Relaxed structures: Fd-3m YRh2(100) on Cmcm Ca3VN3(100)

2 cells of YRh2(100) on 1 of Ca3VN3(100), with [011] along [001]; the film is strained by −2.5% and −4.6% in the plane and +4.5% along its normal. The learned potential PET-MAD placed the film on the substrate, for up to three pairs of terminations. DFT then relaxed up to 6 Å on each side of the interface, with the rest of the substrate held and the rest of the film rigid, and the same atoms of each slab alone.

The interface (36 Ca, 36 N, 28 Rh, 12 V and 14 Y atoms), relaxed in r2SCAN+rVV10:
126
Lattice="5.0464 0 0 0 10.3174 0 0 0 51.84" pbc="T T F"
Ca 3.779 1.052 6.671
Ca 1.253 9.262 6.674
N 1.248 1.168 6.956
N 3.774 9.152 6.963
V 1.262 2.07 8.489
V 3.784 8.243 8.49
N 1.251 3.869 8.579
Ca 3.778 4.103 8.587
Ca 1.256 6.209 8.577
N 3.774 6.444 8.573
N 1.257 1.303 10.132
N 3.781 9.006 10.136
Ca 3.783 1.162 10.294
Ca 1.259 9.144 10.296
Ca 1.256 3.953 10.941
Ca 3.779 6.368 10.941
N 3.777 3.891 11.088
N 1.251 6.432 11.085
Ca 1.262 1.119 12.712
N 3.785 1.311 12.712
V 3.785 3.124 12.712
V 1.262 7.194 12.712
N 1.262 9.007 12.712
Ca 3.785 9.199 12.712
N 3.785 3.875 14.355
N 1.262 6.442 14.355
Ca 1.262 3.966 14.528
Ca 3.785 6.351 14.528
Ca 3.785 1.192 15.144
Ca 1.262 9.125 15.144
N 1.262 1.284 15.317
N 3.785 9.034 15.317
V 1.262 2.035 16.96
N 1.262 3.848 16.96
Ca 3.785 4.04 16.96
Ca 1.262 6.277 16.96
N 3.785 6.47 16.96
V 3.785 8.282 16.96
N 1.262 1.284 18.603
N 3.785 9.034 18.603
Ca 3.785 1.192 18.775
Ca 1.262 9.125 18.775
Ca 1.262 3.966 19.392
Ca 3.785 6.351 19.392
N 3.785 3.875 19.564
N 1.262 6.442 19.564
Ca 1.262 1.119 21.208
N 3.785 1.311 21.208
V 3.785 3.124 21.208
V 1.262 7.194 21.208
N 1.262 9.007 21.208
Ca 3.785 9.199 21.208
N 3.785 3.875 22.851
N 1.262 6.442 22.851
Ca 1.262 3.966 23.023
Ca 3.785 6.351 23.023
Ca 3.785 1.192 23.64
Ca 1.262 9.125 23.64
N 1.262 1.284 23.812
N 3.785 9.034 23.812
V 1.262 2.035 25.455
N 1.262 3.848 25.455
Ca 3.785 4.04 25.455
Ca 1.262 6.277 25.455
N 3.785 6.47 25.455
V 3.785 8.282 25.455
N 1.289 1.292 27.105
N 3.81 9.045 27.095
Ca 3.804 1.186 27.304
Ca 1.28 9.163 27.26
Ca 3.805 6.345 27.847
Ca 1.285 3.936 27.873
N 1.278 6.438 27.95
N 3.801 3.851 28.06
V 1.297 7.193 29.579
V 3.828 3.093 29.701
Ca 1.304 1.054 29.818
N 3.827 1.286 29.805
N 1.3 8.974 29.758
Ca 3.822 9.21 29.773
N 1.336 6.431 31.185
N 3.85 3.779 31.36
Ca 1.325 4.102 31.439
Ca 3.843 6.147 31.402
Y 3.844 1.48 32.35
Y 1.317 8.319 32.443
Rh 1.332 2.382 33.399
Rh 3.871 4.017 33.492
Rh 3.842 9.163 33.539
Rh 3.867 6.553 34.027
Y 1.344 5.315 34.64
Y 1.337 0.252 34.745
Rh 0.054 2.916 35.685
Rh 2.634 2.905 35.682
Rh 0.074 8.107 35.663
Rh 2.612 8.102 35.676
Y 3.862 0.347 36.706
Y 3.868 5.479 36.703
Rh 1.341 1.609 37.616
Rh 1.344 4.191 37.619
Rh 1.341 6.781 37.6
Rh 1.341 9.349 37.651
Y 3.865 2.913 38.594
Y 3.865 8.071 38.594
Rh 0.08 0.334 39.578
Rh 2.603 0.333 39.579
Rh 0.08 5.493 39.578
Rh 2.603 5.492 39.579
Y 1.34 2.912 40.598
Y 1.34 8.07 40.598
Rh 3.862 1.601 41.541
Rh 3.866 4.218 41.539
Rh 3.862 6.759 41.541
Rh 3.866 9.377 41.539
Y 1.34 0.332 42.558
Y 1.34 5.491 42.558
Rh 0.059 2.909 43.448
Rh 2.622 2.913 43.443
Rh 0.059 8.068 43.448
Rh 2.622 8.072 43.443
Y 3.86 0.333 44.688
Y 3.86 5.491 44.688
Rh 1.343 1.616 45.281
Rh 1.343 4.202 45.282
Rh 1.343 6.775 45.281
Rh 1.343 9.361 45.282

The slab of Cmcm Ca3VN3(100) alone (36 Ca, 36 N and 12 V atoms), relaxed in r2SCAN+rVV10:
84
Lattice="5.0464 0 0 0 10.3174 0 0 0 38.4" pbc="T T F"
Ca 3.779 1.052 6.784
Ca 1.253 9.262 6.788
N 1.248 1.168 7.07
N 3.774 9.152 7.076
V 1.262 2.07 8.602
V 3.784 8.243 8.603
N 1.251 3.869 8.693
Ca 3.778 4.103 8.701
Ca 1.256 6.209 8.691
N 3.774 6.444 8.687
N 1.257 1.303 10.246
N 3.781 9.006 10.25
Ca 3.783 1.162 10.408
Ca 1.259 9.144 10.41
Ca 1.256 3.953 11.055
Ca 3.779 6.368 11.054
N 3.777 3.891 11.201
N 1.251 6.432 11.199
Ca 1.262 1.119 12.826
N 3.785 1.311 12.826
V 3.785 3.124 12.826
V 1.262 7.194 12.826
N 1.262 9.007 12.826
Ca 3.785 9.199 12.826
N 3.785 3.875 14.469
N 1.262 6.442 14.469
Ca 1.262 3.966 14.641
Ca 3.785 6.351 14.641
Ca 3.785 1.192 15.258
Ca 1.262 9.125 15.258
N 1.262 1.284 15.43
N 3.785 9.034 15.43
V 1.262 2.035 17.074
N 1.262 3.848 17.074
Ca 3.785 4.04 17.074
Ca 1.262 6.277 17.074
N 3.785 6.47 17.074
V 3.785 8.282 17.074
N 1.262 1.284 18.717
N 3.785 9.034 18.717
Ca 3.785 1.192 18.889
Ca 1.262 9.125 18.889
Ca 1.262 3.966 19.506
Ca 3.785 6.351 19.506
N 3.785 3.875 19.678
N 1.262 6.442 19.678
Ca 1.262 1.119 21.321
N 3.785 1.311 21.321
V 3.785 3.124 21.321
V 1.262 7.194 21.321
N 1.262 9.007 21.321
Ca 3.785 9.199 21.321
N 3.785 3.875 22.965
N 1.262 6.442 22.965
Ca 1.262 3.966 23.137
Ca 3.785 6.351 23.137
Ca 3.785 1.192 23.754
Ca 1.262 9.125 23.754
N 1.262 1.284 23.926
N 3.785 9.034 23.926
V 1.262 2.035 25.569
N 1.262 3.848 25.569
Ca 3.785 4.04 25.569
Ca 1.262 6.277 25.569
N 3.785 6.47 25.569
V 3.785 8.282 25.569
N 1.26 1.266 27.194
N 3.784 9.052 27.194
Ca 3.784 1.219 27.341
Ca 1.261 9.1 27.341
Ca 1.261 3.984 28.012
Ca 3.785 6.332 28.013
N 3.784 3.842 28.169
N 1.261 6.475 28.17
Ca 1.261 1.058 29.688
N 3.781 1.286 29.73
N 1.258 9.032 29.729
Ca 3.784 9.26 29.686
V 3.784 3.082 29.816
V 1.261 7.236 29.816
N 3.779 3.989 31.362
N 1.255 6.332 31.364
Ca 1.258 4.097 31.614
Ca 3.782 6.223 31.616

The strained slab of Fd-3m YRh2(100) alone (28 Rh and 14 Y atoms), relaxed in r2SCAN+rVV10:
42
Lattice="5.0464 0 0 0 10.3174 0 0 0 25.6" pbc="T T F"
Y 1.811 2.872 6.564
Y 1.83 8.032 6.565
Rh 4.328 1.538 7.472
Rh 4.331 4.208 7.468
Rh 4.345 6.696 7.473
Rh 4.346 9.366 7.47
Y 1.813 0.295 8.552
Y 1.812 5.452 8.551
Rh 0.553 2.875 9.346
Rh 3.072 8.033 9.346
Rh 3.088 2.876 9.36
Rh 0.536 8.034 9.362
Y 4.337 0.296 10.421
Y 4.336 5.455 10.42
Rh 1.812 1.588 11.336
Rh 1.811 4.163 11.336
Rh 1.816 6.747 11.336
Rh 1.816 9.321 11.337
Y 4.337 2.875 12.312
Y 4.337 8.034 12.312
Rh 0.552 0.297 13.296
Rh 3.075 0.296 13.297
Rh 0.552 5.455 13.296
Rh 3.075 5.455 13.297
Y 1.812 2.875 14.316
Y 1.812 8.033 14.316
Rh 4.334 1.563 15.259
Rh 4.337 4.181 15.257
Rh 4.334 6.722 15.259
Rh 4.337 9.34 15.257
Y 1.812 0.295 16.276
Y 1.812 5.454 16.276
Rh 0.531 2.872 17.166
Rh 3.093 2.876 17.161
Rh 0.531 8.031 17.166
Rh 3.093 8.035 17.161
Y 4.332 0.295 18.407
Y 4.332 5.454 18.407
Rh 1.815 1.579 18.999
Rh 1.815 4.165 19
Rh 1.815 6.738 18.999
Rh 1.815 9.323 19

The interface (36 Ca, 36 N, 28 Rh, 12 V and 14 Y atoms), relaxed in r2SCAN+rVV10:
126
Lattice="5.0464 0 0 0 10.3174 0 0 0 53.76" pbc="T T F"
Ca 3.779 1.052 7.377
Ca 1.253 9.262 7.38
N 1.248 1.168 7.663
N 3.774 9.152 7.669
V 1.262 2.07 9.195
V 3.784 8.243 9.196
N 1.251 3.869 9.286
Ca 3.778 4.103 9.293
Ca 1.256 6.209 9.284
N 3.774 6.444 9.28
N 1.257 1.303 10.839
N 3.781 9.006 10.842
Ca 3.783 1.162 11.001
Ca 1.259 9.144 11.002
Ca 1.256 3.953 11.648
Ca 3.779 6.368 11.647
N 3.777 3.891 11.794
N 1.251 6.432 11.792
Ca 1.262 1.119 13.419
N 3.785 1.311 13.419
V 3.785 3.124 13.419
V 1.262 7.194 13.419
N 1.262 9.007 13.419
Ca 3.785 9.199 13.419
N 3.785 3.875 15.062
N 1.262 6.442 15.062
Ca 1.262 3.966 15.234
Ca 3.785 6.351 15.234
Ca 3.785 1.192 15.851
Ca 1.262 9.125 15.851
N 1.262 1.284 16.023
N 3.785 9.034 16.023
V 1.262 2.035 17.666
N 1.262 3.848 17.666
Ca 3.785 4.04 17.666
Ca 1.262 6.277 17.666
N 3.785 6.47 17.666
V 3.785 8.282 17.666
N 1.262 1.284 19.309
N 3.785 9.034 19.309
Ca 3.785 1.192 19.482
Ca 1.262 9.125 19.482
Ca 1.262 3.966 20.099
Ca 3.785 6.351 20.099
N 3.785 3.875 20.271
N 1.262 6.442 20.271
Ca 1.262 1.119 21.914
N 3.785 1.311 21.914
V 3.785 3.124 21.914
V 1.262 7.194 21.914
N 1.262 9.007 21.914
Ca 3.785 9.199 21.914
N 3.785 3.875 23.557
N 1.262 6.442 23.557
Ca 1.262 3.966 23.73
Ca 3.785 6.351 23.73
Ca 3.785 1.192 24.346
Ca 1.262 9.125 24.346
N 1.262 1.284 24.518
N 3.785 9.034 24.518
V 1.262 2.035 26.162
N 1.262 3.848 26.162
Ca 3.785 4.04 26.162
Ca 1.262 6.277 26.162
N 3.785 6.47 26.162
V 3.785 8.282 26.162
N 1.262 1.322 27.789
N 3.785 9.052 27.805
Ca 3.785 1.194 28.04
Ca 1.262 9.264 27.987
Ca 1.262 3.801 28.501
N 3.785 3.809 28.597
Ca 3.785 6.323 28.802
N 1.262 6.304 29.297
V 3.785 3.196 30.28
N 1.262 9.19 30.286
Ca 3.785 9.339 30.533
N 3.785 1.448 30.746
V 1.262 7.472 30.666
Ca 1.262 1.072 31.024
Ca 1.262 4.619 31.462
N 3.785 4.268 31.673
N 1.262 6.792 32.387
Ca 3.785 6.341 32.931
Y 3.785 2.474 33.19
Rh 1.262 8.257 33.79
Rh 1.262 0.471 34.022
Rh 1.262 3.164 34.126
Rh 1.262 5.656 34.086
Y 3.785 9.503 34.791
Rh 2.531 1.752 35.933
Rh 5.039 1.752 35.933
Rh 2.537 7.031 35.91
Rh 5.033 7.031 35.91
Y 1.262 4.377 36.705
Y 1.262 9.535 36.878
Rh 3.785 3.102 37.832
Rh 3.785 5.658 37.784
Rh 3.785 0.504 37.864
Rh 3.785 8.269 37.869
Y 1.262 1.839 38.775
Y 1.262 6.927 38.754
Rh -0.001 4.392 39.784
Rh 2.523 4.393 39.783
Rh -0.001 9.551 39.784
Rh 2.523 9.552 39.783
Y 3.784 1.813 40.77
Y 3.784 6.971 40.77
Rh 1.26 0.528 41.754
Rh 1.263 3.093 41.754
Rh 1.26 5.687 41.754
Rh 1.263 8.252 41.754
Y 3.783 4.393 42.654
Y 3.783 9.551 42.654
Rh 2.523 1.808 43.746
Rh 5.032 1.813 43.732
Rh 2.523 6.967 43.746
Rh 5.032 6.972 43.732
Y 1.258 4.385 44.517
Y 1.258 9.544 44.517
Rh 3.79 0.463 45.612
Rh 3.785 3.151 45.62
Rh 3.79 5.621 45.612
Rh 3.785 8.31 45.62
Y 1.266 1.804 46.481
Y 1.266 6.963 46.481

The strained slab of Fd-3m YRh2(100) alone (28 Rh and 14 Y atoms), relaxed in r2SCAN+rVV10:
42
Lattice="5.0464 0 0 0 10.3174 0 0 0 25.6" pbc="T T F"
Rh 1.262 0.424 6.612
Rh 1.262 2.983 6.611
Rh 1.262 5.583 6.612
Rh 1.262 8.142 6.611
Y 3.785 4.283 7.169
Y 3.785 9.442 7.169
Rh 2.542 1.704 8.457
Rh 5.029 1.704 8.458
Rh 2.542 6.863 8.457
Rh 5.029 6.863 8.458
Y 1.262 4.284 9.273
Y 1.262 9.442 9.273
Rh 3.786 0.384 10.335
Rh 3.786 3.025 10.335
Rh 3.786 5.542 10.335
Rh 3.786 8.184 10.335
Y 1.262 1.704 11.256
Y 1.262 6.863 11.256
Rh 0 4.284 12.303
Rh 2.523 4.285 12.303
Rh 0 9.443 12.303
Rh 2.523 9.444 12.303
Y 3.785 1.704 13.29
Y 3.785 6.863 13.29
Rh 1.261 0.42 14.274
Rh 1.264 2.985 14.274
Rh 1.261 5.579 14.274
Rh 1.264 8.144 14.274
Y 3.783 4.285 15.174
Y 3.783 9.443 15.174
Rh 2.524 1.7 16.266
Rh 5.032 1.705 16.252
Rh 2.524 6.859 16.266
Rh 5.032 6.864 16.252
Y 1.259 4.277 17.037
Y 1.259 9.436 17.037
Rh 3.791 0.355 18.132
Rh 3.786 3.043 18.14
Rh 3.791 5.513 18.132
Rh 3.786 8.202 18.14
Y 1.267 1.696 19.001
Y 1.267 6.855 19.001

The interface (36 Ca, 36 N, 28 Rh, 12 V and 14 Y atoms), relaxed in r2SCAN+rVV10:
126
Lattice="5.0464 0 0 0 10.3174 0 0 0 53.76" pbc="T T F"
Ca 3.779 1.052 7.215
Ca 1.253 9.262 7.218
N 1.248 1.168 7.5
N 3.774 9.152 7.507
V 1.262 2.07 9.033
V 3.784 8.243 9.034
N 1.251 3.869 9.123
Ca 3.778 4.103 9.131
Ca 1.256 6.209 9.121
N 3.774 6.444 9.117
N 1.257 1.303 10.676
N 3.781 9.006 10.68
Ca 3.783 1.162 10.838
Ca 1.259 9.144 10.84
Ca 1.256 3.953 11.486
Ca 3.779 6.368 11.485
N 3.777 3.891 11.632
N 1.251 6.432 11.629
Ca 1.262 1.119 13.256
N 3.785 1.311 13.256
V 3.785 3.124 13.256
V 1.262 7.194 13.256
N 1.262 9.007 13.256
Ca 3.785 9.199 13.256
N 3.785 3.875 14.899
N 1.262 6.442 14.899
Ca 1.262 3.966 15.072
Ca 3.785 6.351 15.072
Ca 3.785 1.192 15.688
Ca 1.262 9.125 15.688
N 1.262 1.284 15.861
N 3.785 9.034 15.861
V 1.262 2.035 17.504
N 1.262 3.848 17.504
Ca 3.785 4.04 17.504
Ca 1.262 6.277 17.504
N 3.785 6.47 17.504
V 3.785 8.282 17.504
N 1.262 1.284 19.147
N 3.785 9.034 19.147
Ca 3.785 1.192 19.32
Ca 1.262 9.125 19.32
Ca 1.262 3.966 19.936
Ca 3.785 6.351 19.936
N 3.785 3.875 20.108
N 1.262 6.442 20.108
Ca 1.262 1.119 21.752
N 3.785 1.311 21.752
V 3.785 3.124 21.752
V 1.262 7.194 21.752
N 1.262 9.007 21.752
Ca 3.785 9.199 21.752
N 3.785 3.875 23.395
N 1.262 6.442 23.395
Ca 1.262 3.966 23.567
Ca 3.785 6.351 23.567
Ca 3.785 1.192 24.184
Ca 1.262 9.125 24.184
N 1.262 1.284 24.356
N 3.785 9.034 24.356
V 1.262 2.035 25.999
N 1.262 3.848 25.999
Ca 3.785 4.04 25.999
Ca 1.262 6.277 25.999
N 3.785 6.47 25.999
V 3.785 8.282 25.999
N 1.264 1.315 27.636
N 3.795 9.073 27.614
Ca 1.268 9.206 27.734
Ca 3.787 1.245 27.848
Ca 3.796 6.295 28.409
Ca 1.255 3.88 28.479
N 1.265 6.42 28.505
N 3.779 3.795 28.737
V 1.316 7.194 30.111
N 1.294 8.979 30.086
Ca 3.801 9.208 30.075
N 3.807 1.237 30.242
V 3.757 3.01 30.359
Ca 1.257 0.941 30.529
N 1.519 6.214 31.604
N 3.839 3.871 31.979
Ca 3.978 6.191 31.997
Ca 1.201 3.93 32.144
Rh 1.619 6.582 33.531
Rh 2.098 1.238 33.635
Y 3.475 3.642 34.2
Y 2.921 9.024 34.281
Rh 0.484 0.014 35.335
Rh 0.657 2.536 35.361
Rh 0.624 5.138 35.351
Rh 0.409 7.735 35.376
Y 3.084 6.381 36.219
Y 3.097 1.247 36.321
Rh 1.746 8.991 37.238
Rh 4.35 3.835 37.273
Rh 1.837 3.851 37.261
Rh 4.261 9.05 37.28
Y 0.524 6.429 38.23
Y 0.534 1.271 38.258
Rh 3.045 2.556 39.22
Rh 3.05 5.145 39.204
Rh 3.02 7.713 39.202
Rh 3.003 10.3 39.216
Y 0.512 3.846 40.183
Y 0.512 9.004 40.183
Rh 1.773 1.267 41.167
Rh 4.297 1.266 41.168
Rh 1.773 6.426 41.167
Rh 4.297 6.425 41.168
Y 3.035 3.875 42.157
Y 3.035 9.034 42.157
Rh 0.512 2.551 43.141
Rh 0.512 7.71 43.141
Rh 0.512 5.144 43.152
Rh 0.512 10.303 43.152
Y 3.034 1.335 44.056
Y 3.034 6.494 44.056
Rh 1.787 3.885 45.032
Rh 4.287 3.886 45.032
Rh 1.787 9.043 45.032
Rh 4.287 9.044 45.032
Y 0.51 1.385 46.125
Y 0.51 6.544 46.125
Rh 3.038 0.38 46.63
Rh 3.038 5.539 46.63

The strained slab of Fd-3m YRh2(100) alone (28 Rh and 14 Y atoms), relaxed in r2SCAN+rVV10:
42
Lattice="5.0464 0 0 0 10.3174 0 0 0 25.92" pbc="T T F"
Rh 2.192 1.292 6.53
Rh 2.192 6.451 6.53
Y 3.195 3.874 7.013
Y 3.194 9.033 7.013
Rh 0.561 0.023 8.133
Rh 0.561 2.568 8.13
Rh 0.561 5.182 8.133
Rh 0.56 7.727 8.13
Y 3.125 1.296 9.043
Y 3.125 6.455 9.043
Rh 1.792 3.874 10.011
Rh 4.294 3.874 10.005
Rh 1.791 9.032 10.012
Rh 4.293 9.033 10.004
Y 0.547 1.293 10.992
Y 0.546 6.452 10.992
Rh 3.044 0.009 11.972
Rh 3.044 2.582 11.979
Rh 3.043 5.168 11.972
Rh 3.044 7.741 11.979
Y 0.524 3.87 12.94
Y 0.524 9.029 12.94
Rh 1.785 1.291 13.924
Rh 4.309 1.291 13.925
Rh 4.309 6.45 13.925
Rh 1.785 6.45 13.924
Y 3.047 3.9 14.914
Y 3.047 9.058 14.914
Rh 0.524 0.01 15.909
Rh 0.524 2.576 15.898
Rh 0.524 5.169 15.909
Rh 0.524 7.734 15.898
Y 3.046 1.359 16.814
Y 3.046 6.518 16.814
Rh 1.799 3.909 17.789
Rh 4.299 3.91 17.789
Rh 1.799 9.068 17.789
Rh 4.299 9.069 17.789
Y 0.522 1.41 18.882
Y 0.522 6.568 18.882
Rh 3.05 0.405 19.387
Rh 3.05 5.563 19.387
